Relaxed structures from a DFT study of these cases:
- an In vacancy with added H near the interface of amorphous Al2O3 on amorphous In3GaZn2O8
- an In vacancy near the interface of amorphous Al2O3 on amorphous In3GaZn2O8

They can include metastable forms and reference structures, such as a clean host or a free molecule. Learned potentials proposed many of the starting structures, and made any amorphous part.

A periodic cell (Al52Ga10HIn29O158Zn20, charge +3, net moment 1 μB), relaxed in r2SCAN:
270
Lattice="11 0 0 0 11 0 0 0 26.1985" pbc="T T T"
O 0.315 10.089 0.225
O 7.524 9.506 0.254
In 8.245 3.556 0.39
In 2.555 3.801 0.64
O 5.542 7.177 0.625
Zn 6.912 0.269 0.807
Zn 3.58 0.392 0.781
O 9.216 5.216 1.036
Ga 5.726 5.296 1.061
In 3.474 7.495 1.122
In 9.387 9.145 1.059
O 5.971 3.248 1.165
O 1.322 7.766 1.183
O 3.848 5.259 1.445
In 0.082 6.073 1.415
Zn 0.055 2.523 1.608
O 9.196 2.284 1.714
O 3.268 9.72 1.745
O 3.29 2.101 1.925
Zn 1.335 9.734 1.96
O 1.039 4.058 2.299
O 5.827 0.185 2.441
O 9.43 7.547 2.415
O 0.867 0.862 2.518
O 8.83 10.578 2.542
Zn 8.442 5.794 2.714
In 5.319 2.196 2.804
O 6.512 5.661 2.794
O 3.937 7.316 3.198
Ga 10.322 0.191 3.402
Zn 4.073 5.238 3.436
Ga 2.309 1.614 3.463
Zn 8.863 2.818 3.509
O 0.208 9.52 3.63
In 4.269 9.528 3.572
O 0.555 6.582 3.657
O 7.16 2.07 3.943
O 9.423 4.576 4.048
Ga 10.18 7.808 4.112
In 7.253 10.764 4.082
O 6.139 8.994 4.209
O 3.482 0.423 4.288
O 4.675 3.582 4.255
In 0.631 4.511 4.347
Zn 2.303 7.188 4.304
In 6.366 6.954 4.539
O 10.068 1.565 4.563
O 1.757 2.639 4.907
O 2.629 5.354 4.878
O 8.509 7.185 5.014
O 2.892 8.813 5.229
Zn 1.128 9.595 5.361
In 6.308 2.977 5.625
O 8.761 10.228 5.584
O 6.816 5.083 5.817
O 6.266 0.557 5.879
O 10.81 8.182 5.925
Zn 4.254 0.588 6.024
In 8.934 5.094 6.063
In 3.168 3.908 6.179
O 5.076 7.046 6.206
In 9.212 1.093 6.39
O 0.074 4.898 6.367
Zn 1.158 1.653 6.525
O 4.55 2.416 6.671
O 8.104 2.973 6.78
In 8.832 8.462 6.797
O 1.152 10.728 6.889
Zn 0.364 6.641 7.061
In 3.817 8.343 7.097
Zn 5.764 5.685 7.351
O 10.576 2.055 7.553
O 9.297 6.515 7.686
O 4.331 10.386 7.663
O 2.154 2.842 7.757
In 6.471 10.83 7.8
O 1.762 7.819 7.899
O 7.159 8.876 7.988
O 4.2 4.734 8.109
Ga 0.942 9.522 8.228
O 8.429 0.48 8.333
In 4.061 2.607 8.726
In 8.011 2.529 8.827
O 10.205 9.229 8.874
O 6.034 1.669 8.963
In 0.427 3.121 9.064
Zn 8.559 5.661 9.247
O 6.514 5.907 9.173
O 4.345 8.056 9.212
O 9.351 3.921 9.679
Zn 2.252 7.542 9.845
In 6.511 8.008 9.751
O 1.891 9.746 9.833
In 4.04 10.139 9.839
In 9.381 0.008 10.126
O 3.368 1.142 10.133
In 4.614 5.382 10.124
O 10.857 1.439 10.381
O 1.91 3.663 10.412
Ga 10.18 8.057 10.369
O 8.506 7.249 10.483
Zn 1.498 0.515 10.607
O 0.508 6.87 10.605
O 4.725 3.365 10.709
O 6.025 9.883 10.713
O 8.035 1.601 10.873
Zn 6.054 1.838 10.967
O 3.151 6.425 11.134
O 9.984 9.556 11.546
Ga 3.117 2.623 11.566
O 6.03 6.489 11.683
In 9.326 2.898 11.839
In 1.514 5.267 11.821
H 3.798 8.489 11.985
O 3.692 9.453 12.087
Zn 8.184 6.298 12.158
O 2.131 1.082 12.405
O 10.882 4.045 12.422
O 8.004 4.483 12.538
Zn 5.663 10.337 12.608
O 5.308 1.262 12.652
O 5.256 6.648 12.817
O 2.905 3.92 12.857
O 10.033 1.392 13.288
O 5.383 7.845 13.349
Ga 9.934 9.07 13.319
O 8.578 7.765 13.362
In 2.286 9.802 13.521
Ga 0.834 1.502 13.629
O 0.665 8.426 13.694
O 0.999 5.711 14.018
Ga 5.892 2.122 14.149
O 5.721 3.957 14.215
Al 7.574 4.239 14.242
Al 0.006 4.279 14.152
O 7.713 2.425 14.424
Zn 3.844 4.426 14.36
O 6.277 10.25 14.501
O 1.187 0.021 14.693
In 7.15 8.361 14.714
O 0.938 2.921 14.754
O 9.435 4.558 14.923
Al 0.744 7.146 14.934
O 9.41 9.94 14.862
In 9.156 1.102 15.213
O 7.299 5.815 15.278
O 3.035 9.276 15.464
O 5.22 1.53 15.818
O 4.04 5.877 15.764
O 10.173 7.278 15.782
Al 8.99 5.949 15.954
O 5.594 7.702 16.046
Al 3.653 7.684 16.116
Al 6.099 10.997 16.144
O 3.046 3.578 16.246
O 1.937 6.949 16.188
Al 1.863 10.495 16.302
Al 5.771 5.855 16.357
Al 9.772 8.977 16.35
Al 1.229 2.653 16.533
O 7.752 0.392 16.698
O 10.384 2.071 16.687
Al 2.325 5.212 16.664
O 8.085 8.477 16.676
O 2.111 1.153 16.845
Al 4.55 2.843 16.908
O 0.319 9.68 16.937
O 0.639 4.359 16.974
O 5.742 4.183 17.131
O 5.466 9.857 17.348
Al 9.74 3.546 17.44
O 8.859 5.122 17.485
Al 6.541 8.282 17.555
O 8.006 2.855 17.832
O 3.832 7.801 17.933
O 6.608 6.396 17.964
Al 7.235 4.443 18.119
O 2.61 10.225 18.106
Al 7.871 1.179 18.306
O 4.234 2.04 18.418
O 2.535 5.348 18.414
Al 4.128 9.461 18.434
Al 2.549 1.156 18.69
O 1.419 2.61 18.718
Al 0.826 9.625 18.685
Al 2.691 6.974 19.021
Al 1.111 4.403 19.103
O 6.455 0.573 19.174
O 10.188 3.499 19.192
O 1.319 8.019 19.188
O 9.325 0.856 19.297
O 6.79 8.556 19.282
O 10.135 9.112 19.259
O 0.017 5.772 19.433
O 0.837 0.239 19.504
Al 10.878 1.849 19.505
Al 7.19 6.803 19.716
O 7.489 4.764 19.862
Al 10.64 7.458 19.926
Al 5.081 1.564 19.961
Al 9.418 5.055 19.985
O 8.905 6.829 20.03
O 4.517 9.389 20.182
O 3.361 0.886 20.349
Al 9.44 10.36 20.266
Al 6.361 10.012 20.357
O 3.424 6.796 20.59
O 1.832 4.332 20.885
O 5.911 6.411 20.89
O 5.899 2.863 20.957
O 7.955 10.247 21.106
O 0.441 1.928 21.228
Al 6.096 4.657 21.348
O 5.546 0.404 21.405
Al 4.817 7.777 21.369
Al 0.94 0.219 21.462
O 2.06 9.857 21.531
Al 3.775 10.52 21.51
O 0.127 7.455 21.633
O 9.82 4.66 21.651
Al 2.919 5.513 21.679
O 10.403 10.427 21.716
O 6.156 8.822 21.992
Al 1.344 3.118 22.085
O 4.338 4.588 22.22
Al 6.482 1.716 22.314
Al 1.675 8.188 22.408
Al 0.085 5.789 22.555
O 3.59 8.323 22.604
O 8.145 2.307 22.696
Al 7.54 9.605 22.703
O 7.158 4.874 22.834
O 1.861 6.332 22.822
O 2.734 2.424 22.993
Al 8.784 4.097 22.983
O 0.626 4.073 23.331
O 3.949 10.947 23.311
O 0.977 0.447 23.415
Al 10.438 10.042 23.432
Al 4.106 3.41 23.523
O 8.971 8.931 23.493
O 7.005 0.114 23.598
O 5.558 2.411 23.695
O 9.801 5.909 23.798
Al 2.606 0.879 23.889
O 0.724 8.84 23.871
O 4.983 6.485 24.033
Al 6.519 5.791 24.235
Al 4.102 7.938 24.233
Al 8.497 1.509 24.273
Al 9.219 7.403 24.438
Al 5.376 10.835 24.374
O 9.806 0.348 24.581
O 9.314 3.382 24.607
O 5.34 9.128 24.839
O 7.518 7.144 24.851
Al 0.042 3.886 24.962
O 3.974 3.42 25.303
Al 0.488 0.638 25.392
O 2.778 8.056 25.368
O 2.304 0.628 25.564
Al 5.659 2.628 25.601
O 6.551 4.63 25.573
Al 0.989 8.43 25.636
O 7.427 1.818 25.672
O 5.152 0.805 25.849
O 10.241 7.776 25.822
Al 6.509 8.236 25.837
O 0.44 2.371 25.861
O 0.986 4.988 25.973

A periodic cell (Al52Ga10HIn29O158Zn20, charge +3, net moment 1 μB), relaxed in r2SCAN:
270
Lattice="11 0 0 0 11 0 0 0 26.1985" pbc="T T T"
O 0.321 10.079 0.221
O 7.532 9.497 0.254
In 8.248 3.546 0.391
In 2.553 3.775 0.648
O 5.542 7.166 0.627
Zn 6.931 0.263 0.811
Zn 3.589 0.368 0.777
O 9.218 5.205 1.036
Ga 5.726 5.283 1.064
In 3.472 7.477 1.127
In 9.397 9.138 1.057
O 5.971 3.229 1.169
O 1.323 7.754 1.183
O 3.847 5.239 1.446
In 0.085 6.057 1.409
Zn 0.052 2.476 1.62
O 9.188 2.267 1.711
O 3.27 9.702 1.749
O 3.289 2.07 1.929
Zn 1.335 9.731 1.96
O 1.037 4.019 2.295
O 5.837 0.16 2.439
O 9.443 7.53 2.4
O 0.862 0.824 2.546
O 8.838 10.565 2.542
Zn 8.444 5.784 2.715
In 5.32 2.168 2.804
O 6.514 5.646 2.79
O 3.947 7.292 3.202
Zn 4.072 5.205 3.433
Ga 10.312 0.151 3.455
Ga 2.317 1.578 3.471
Zn 8.859 2.793 3.507
O 0.566 6.548 3.646
O 0.218 9.486 3.634
In 4.269 9.504 3.575
O 7.161 2.033 3.956
O 9.425 4.552 4.043
Ga 10.199 7.779 4.093
In 7.25 10.74 4.088
O 6.134 8.977 4.232
O 3.514 0.407 4.297
O 4.676 3.551 4.254
In 0.627 4.477 4.341
Zn 2.314 7.156 4.311
In 6.351 6.932 4.54
O 10.072 1.565 4.577
O 1.75 2.604 4.908
O 2.623 5.316 4.866
O 8.517 7.153 4.983
O 2.901 8.783 5.232
Zn 1.139 9.561 5.362
O 8.833 10.216 5.51
In 6.303 2.942 5.631
O 6.811 5.056 5.783
O 6.313 0.533 5.941
O 10.828 8.139 5.914
Zn 4.276 0.546 6.047
In 8.93 5.078 6.051
In 3.152 3.868 6.169
O 5.048 7 6.207
In 9.154 1.083 6.38
O 0.074 4.858 6.376
Zn 1.125 1.618 6.518
O 4.544 2.386 6.671
In 8.846 8.449 6.734
O 8.107 2.979 6.786
O 1.186 10.695 6.884
Zn 0.366 6.61 7.066
In 3.831 8.335 7.108
Zn 5.732 5.599 7.309
O 10.554 1.948 7.594
O 2.128 2.813 7.742
O 9.301 6.499 7.673
O 4.299 10.366 7.7
O 7.133 8.813 7.829
O 1.767 7.809 7.917
In 6.42 10.793 7.892
O 4.158 4.71 8.092
Ga 0.942 9.511 8.228
O 8.386 0.456 8.329
In 4.039 2.587 8.723
In 7.986 2.519 8.83
O 10.19 9.23 8.85
O 6.026 1.724 9.003
In 0.41 3.125 9.03
O 6.524 5.777 9.123
Zn 8.591 5.616 9.229
O 4.406 8.054 9.226
In 6.543 7.878 9.561
O 9.352 3.885 9.68
Zn 2.177 7.541 9.866
O 1.819 9.726 9.879
In 3.96 10.086 9.942
In 9.462 0.029 10.054
O 3.372 1.127 10.097
In 4.567 5.409 10.093
O 6.167 9.967 10.24
O 10.868 1.473 10.404
O 1.865 3.718 10.383
O 8.46 7.236 10.435
Ga 10.123 8.069 10.354
Zn 1.529 0.561 10.618
O 0.426 6.868 10.611
O 4.668 3.402 10.722
H 6.705 10.552 10.791
O 8.015 1.558 10.888
Zn 6.035 1.99 11.015
O 3.071 6.395 11.069
O 9.924 9.561 11.525
Ga 3.047 2.734 11.561
O 5.979 6.593 11.597
In 9.324 2.868 11.847
In 1.444 5.299 11.822
Zn 8.088 6.324 12.137
O 3.791 9.722 12.094
O 2.117 1.269 12.352
O 10.861 4.031 12.443
O 7.993 4.495 12.53
O 5.396 1.359 12.721
O 5.157 6.866 12.705
O 2.891 4.035 12.855
Zn 5.144 10.512 13.131
O 10.037 1.373 13.308
O 8.544 7.781 13.344
O 5.437 8.001 13.269
Ga 9.903 9.08 13.302
In 2.291 9.621 13.421
Ga 0.85 1.49 13.628
O 0.618 8.381 13.671
O 0.979 5.706 14.038
Ga 5.942 2.203 14.236
Al 0.005 4.266 14.169
O 5.747 4.029 14.258
Al 7.614 4.29 14.252
Zn 3.866 4.497 14.331
O 7.754 2.485 14.482
O 6.269 10.296 14.643
O 1.272 10.962 14.583
In 7.153 8.396 14.725
O 0.925 2.901 14.771
O 9.441 4.585 14.94
O 9.397 9.944 14.857
Al 0.724 7.137 14.951
In 9.17 1.115 15.233
O 7.319 5.851 15.296
O 3.053 9.238 15.419
O 4.045 5.883 15.772
O 10.166 7.298 15.803
O 5.247 1.571 15.872
Al 8.997 5.969 15.981
O 5.597 7.712 16.043
Al 3.655 7.675 16.122
O 1.931 6.947 16.194
Al 1.885 10.483 16.229
Al 6.119 0.046 16.265
O 3.036 3.585 16.258
Al 5.781 5.864 16.355
Al 9.767 8.998 16.355
Al 1.238 2.65 16.547
O 7.792 0.412 16.745
O 10.39 2.069 16.717
Al 2.312 5.211 16.665
O 8.08 8.505 16.687
O 2.111 1.135 16.809
Al 4.54 2.88 16.934
O 0.333 9.693 16.897
O 0.626 4.362 16.973
O 5.744 4.204 17.154
Al 9.761 3.565 17.447
O 5.466 9.857 17.396
O 8.873 5.139 17.509
Al 6.542 8.285 17.566
O 8.022 2.88 17.854
O 3.835 7.79 17.938
O 6.619 6.409 17.97
Al 7.243 4.462 18.132
O 2.62 10.218 18.077
Al 7.897 1.21 18.342
O 4.227 2.045 18.424
O 2.531 5.343 18.415
Al 4.118 9.445 18.453
Al 0.838 9.631 18.648
Al 2.552 1.136 18.67
O 1.431 2.604 18.69
Al 2.686 6.967 19.022
Al 1.111 4.399 19.11
O 6.464 0.592 19.172
O 10.216 3.508 19.2
O 1.325 8.029 19.175
O 10.141 9.12 19.23
O 9.342 0.869 19.324
O 6.8 8.559 19.294
O 0.029 5.782 19.434
O 0.855 0.236 19.485
Al 10.897 1.848 19.497
Al 7.199 6.811 19.729
O 7.497 4.777 19.873
Al 10.651 7.469 19.92
Al 5.081 1.568 19.963
Al 9.428 5.067 19.987
O 8.916 6.841 20.036
O 4.52 9.38 20.193
O 3.366 0.872 20.339
Al 9.45 10.354 20.262
Al 6.367 10.013 20.36
O 3.422 6.793 20.591
O 1.837 4.322 20.884
O 5.913 6.412 20.896
O 5.903 2.866 20.958
O 7.964 10.246 21.105
O 0.463 1.918 21.217
O 5.552 0.405 21.402
Al 6.101 4.659 21.355
Al 4.819 7.776 21.375
Al 0.955 0.21 21.452
O 2.074 9.85 21.532
Al 3.783 10.519 21.51
O 9.829 4.659 21.649
O 0.139 7.457 21.628
Al 2.921 5.507 21.68
O 10.419 10.412 21.705
O 6.16 8.823 21.996
Al 1.351 3.11 22.087
O 4.34 4.585 22.223
Al 6.488 1.717 22.316
Al 1.684 8.182 22.41
Al 0.088 5.786 22.553
O 3.594 8.308 22.613
O 8.152 2.308 22.697
Al 7.547 9.603 22.703
O 7.164 4.872 22.839
O 1.861 6.322 22.823
O 2.743 2.418 22.993
Al 8.795 4.104 22.988
O 0.626 4.061 23.333
O 3.959 10.941 23.309
O 0.986 0.442 23.408
Al 10.447 10.033 23.424
Al 4.111 3.408 23.529
O 8.978 8.925 23.488
O 7.01 0.11 23.595
O 5.563 2.409 23.697
O 9.795 5.903 23.788
Al 2.615 0.872 23.887
O 0.733 8.835 23.87
O 4.985 6.471 24.043
Al 6.524 5.783 24.243
Al 4.107 7.925 24.241
Al 8.507 1.507 24.272
Al 9.22 7.397 24.436
Al 5.385 10.823 24.375
O 9.814 0.341 24.572
O 9.322 3.374 24.61
O 5.344 9.118 24.842
O 7.521 7.137 24.856
Al 0.051 3.865 24.966
O 3.975 3.405 25.308
Al 0.496 0.623 25.386
O 2.782 8.043 25.372
O 2.312 0.613 25.56
Al 5.662 2.614 25.604
O 6.554 4.62 25.58
Al 0.994 8.419 25.635
O 7.433 1.809 25.669
O 5.159 0.792 25.85
O 10.247 7.768 25.815
Al 6.512 8.227 25.843
O 0.446 2.352 25.868
O 0.992 4.973 25.974

A periodic cell (Al52Ga10HIn29O158Zn20, charge +3, net moment 1 μB), relaxed in r2SCAN:
270
Lattice="11 0 0 0 11 0 0 0 26.1985" pbc="T T T"
O 0.314 10.087 0.229
O 7.529 9.512 0.252
In 8.232 3.568 0.402
O 5.521 7.175 0.595
In 2.551 3.79 0.653
Zn 6.936 0.279 0.822
Zn 3.586 0.384 0.783
O 9.212 5.226 1.032
Ga 5.718 5.3 1.062
In 3.461 7.493 1.127
In 9.387 9.139 1.068
O 5.973 3.249 1.167
O 1.313 7.763 1.18
O 3.841 5.255 1.445
In 0.084 6.063 1.431
Zn 0.043 2.505 1.632
O 9.18 2.289 1.717
O 3.262 9.716 1.749
O 3.285 2.089 1.928
Zn 1.329 9.732 1.971
O 1.028 4.05 2.302
O 5.834 0.189 2.436
O 9.433 7.542 2.417
O 0.858 0.846 2.537
O 8.827 10.579 2.539
Zn 8.441 5.793 2.72
In 5.318 2.192 2.81
O 6.509 5.672 2.781
O 3.919 7.308 3.199
Ga 10.31 0.168 3.437
Zn 4.062 5.235 3.439
Ga 2.312 1.592 3.472
Zn 8.849 2.806 3.52
O 0.209 9.505 3.64
In 4.252 9.511 3.585
O 0.549 6.569 3.661
O 7.149 2.055 3.967
O 9.417 4.568 4.05
Ga 10.176 7.798 4.12
In 7.241 10.753 4.097
O 6.132 8.983 4.188
O 3.505 0.418 4.295
O 4.675 3.583 4.253
Zn 2.295 7.177 4.327
In 0.622 4.495 4.357
In 6.36 6.948 4.545
O 10.054 1.564 4.57
O 1.749 2.623 4.904
O 2.616 5.338 4.875
O 8.503 7.177 5.011
O 2.885 8.805 5.243
Zn 1.117 9.578 5.383
O 8.799 10.21 5.542
In 6.294 2.97 5.642
O 6.806 5.083 5.804
O 6.297 0.523 5.935
O 10.805 8.163 5.931
Zn 4.274 0.543 6.047
In 8.925 5.09 6.066
In 3.164 3.893 6.174
O 5.049 7.045 6.196
In 9.16 1.081 6.386
O 0.065 4.883 6.383
Zn 1.143 1.629 6.517
O 4.535 2.386 6.656
O 8.094 2.985 6.785
In 8.822 8.463 6.797
O 1.147 10.71 6.908
Zn 0.355 6.63 7.081
In 3.809 8.343 7.125
Zn 5.757 5.692 7.338
O 10.553 2.033 7.527
O 2.136 2.834 7.742
O 9.293 6.512 7.685
O 4.301 10.376 7.713
O 1.745 7.81 7.925
In 6.426 10.811 7.895
O 7.138 8.85 7.965
O 4.205 4.709 8.078
Ga 0.921 9.506 8.249
O 8.402 0.475 8.336
In 4.051 2.591 8.711
In 8.002 2.533 8.829
O 10.172 9.22 8.876
O 6.03 1.703 8.969
In 0.389 3.145 9.007
Zn 8.542 5.671 9.243
O 6.515 5.902 9.157
O 4.327 8.017 9.221
O 9.345 3.934 9.671
In 6.491 8.014 9.755
Zn 2.26 7.53 9.881
O 1.83 9.748 9.872
In 4 10.079 9.956
O 3.344 1.147 10.113
In 4.626 5.378 10.094
In 9.333 10.997 10.133
O 10.787 1.464 10.354
O 1.844 3.624 10.402
Ga 10.161 8.053 10.371
Zn 1.456 0.588 10.488
O 8.487 7.249 10.493
O 0.492 6.882 10.642
O 6.089 9.94 10.627
O 4.7 3.365 10.704
O 8.021 1.615 10.881
Zn 6.04 1.845 10.972
O 3.106 6.307 11.077
Ga 3.088 2.616 11.524
O 9.976 9.56 11.552
O 5.993 6.556 11.668
In 9.342 2.895 11.816
In 1.485 5.23 11.802
O 3.782 9.583 12.059
Zn 8.119 6.298 12.153
O 2.041 1.092 12.332
O 10.863 4.049 12.458
O 8.003 4.478 12.552
Zn 5.514 10.336 12.588
O 5.336 1.285 12.673
O 5.143 6.759 12.759
O 2.86 3.86 12.866
In 2.184 9.852 13.156
O 10.038 1.382 13.311
Ga 9.907 9.064 13.315
O 8.559 7.76 13.377
O 5.347 7.899 13.353
Ga 0.84 1.501 13.636
O 0.66 8.445 13.68
O 1.027 5.69 14.057
Ga 5.899 2.124 14.172
Al 0.015 4.271 14.183
O 5.722 3.962 14.255
Al 7.586 4.235 14.253
Zn 3.842 4.404 14.319
O 7.714 2.429 14.469
O 6.146 10.231 14.581
O 1.323 10.971 14.626
In 7.124 8.385 14.697
O 0.933 2.898 14.778
Al 0.756 7.157 14.906
O 9.409 9.952 14.86
O 9.445 4.544 14.959
In 9.175 1.126 15.229
H 4.079 9.723 15.232
O 7.313 5.804 15.286
O 3.235 9.273 15.434
O 4.049 5.829 15.78
O 10.194 7.281 15.776
O 5.232 1.535 15.854
Al 8.999 5.959 15.96
O 5.598 7.669 16.049
Al 6.139 0.026 16.205
O 1.977 7.014 16.151
Al 3.712 7.59 16.151
O 3.035 3.573 16.265
Al 9.772 8.976 16.334
Al 1.847 10.532 16.275
Al 5.796 5.814 16.35
Al 1.249 2.671 16.556
Al 2.315 5.22 16.645
O 7.795 0.39 16.723
O 10.405 2.07 16.722
O 8.085 8.465 16.658
O 2.116 1.158 16.838
Al 4.547 2.852 16.923
O 0.633 4.386 16.947
O 0.344 9.675 16.897
O 5.754 4.171 17.158
O 5.465 9.842 17.346
Al 9.76 3.572 17.428
O 8.872 5.143 17.501
Al 6.554 8.259 17.555
O 8.03 2.867 17.835
O 6.619 6.387 17.967
O 3.853 7.779 17.952
O 2.625 10.201 18.047
Al 7.253 4.447 18.133
Al 7.893 1.196 18.324
O 4.231 2.04 18.427
O 2.524 5.364 18.398
Al 4.135 9.446 18.444
Al 2.554 1.157 18.692
O 1.435 2.63 18.691
Al 0.843 9.627 18.66
Al 2.699 6.971 19.042
Al 1.116 4.414 19.116
O 6.463 0.577 19.159
O 10.214 3.517 19.184
O 1.333 8.028 19.18
O 10.149 9.124 19.233
O 9.342 0.865 19.308
O 6.799 8.553 19.277
O 0.028 5.788 19.431
O 0.869 0.251 19.463
Al 10.892 1.857 19.482
Al 7.198 6.801 19.724
O 7.507 4.767 19.872
Al 10.649 7.47 19.923
Al 5.088 1.558 19.966
Al 9.429 5.067 19.984
O 8.915 6.842 20.031
O 4.522 9.38 20.183
O 3.366 0.869 20.344
Al 9.446 10.358 20.259
Al 6.365 10.004 20.357
O 3.428 6.79 20.609
O 1.834 4.335 20.888
O 5.915 6.402 20.889
O 5.91 2.857 20.959
O 7.961 10.245 21.098
O 0.46 1.93 21.202
O 5.554 0.397 21.396
Al 6.102 4.649 21.357
Al 4.828 7.759 21.401
Al 0.954 0.223 21.452
O 2.059 9.853 21.512
Al 3.779 10.502 21.515
O 9.835 4.664 21.646
O 0.136 7.462 21.628
Al 2.922 5.508 21.698
O 10.416 10.428 21.699
O 6.168 8.818 21.986
Al 1.339 3.119 22.088
O 4.34 4.577 22.223
Al 6.497 1.706 22.324
Al 1.677 8.197 22.41
Al 0.087 5.797 22.557
O 3.59 8.351 22.604
O 8.156 2.321 22.701
Al 7.544 9.613 22.703
O 7.163 4.881 22.836
O 1.862 6.337 22.83
O 2.731 2.426 22.991
Al 8.798 4.124 22.99
O 0.623 4.074 23.337
O 3.953 10.955 23.306
O 0.983 0.451 23.392
Al 10.448 10.056 23.424
Al 4.108 3.4 23.527
O 8.978 8.944 23.486
O 7 0.12 23.583
O 5.559 2.405 23.695
O 9.781 5.916 23.779
Al 2.604 0.879 23.885
O 0.728 8.85 23.869
O 4.993 6.515 23.963
Al 6.514 5.804 24.23
Al 4.102 7.954 24.236
Al 8.527 1.548 24.284
Al 9.213 7.413 24.434
Al 5.379 10.848 24.376
O 9.819 0.363 24.575
O 9.323 3.388 24.614
O 7.512 7.157 24.847
O 5.339 9.141 24.838
Al 0.052 3.876 24.976
O 3.97 3.416 25.305
Al 0.491 0.633 25.41
O 2.775 8.053 25.366
O 2.305 0.617 25.558
Al 5.658 2.627 25.605
O 6.536 4.641 25.568
Al 0.984 8.43 25.637
O 7.432 1.827 25.668
O 10.238 7.782 25.812
Al 6.507 8.248 25.839
O 5.154 0.81 25.852
O 0.445 2.364 25.877
O 0.989 4.987 25.978
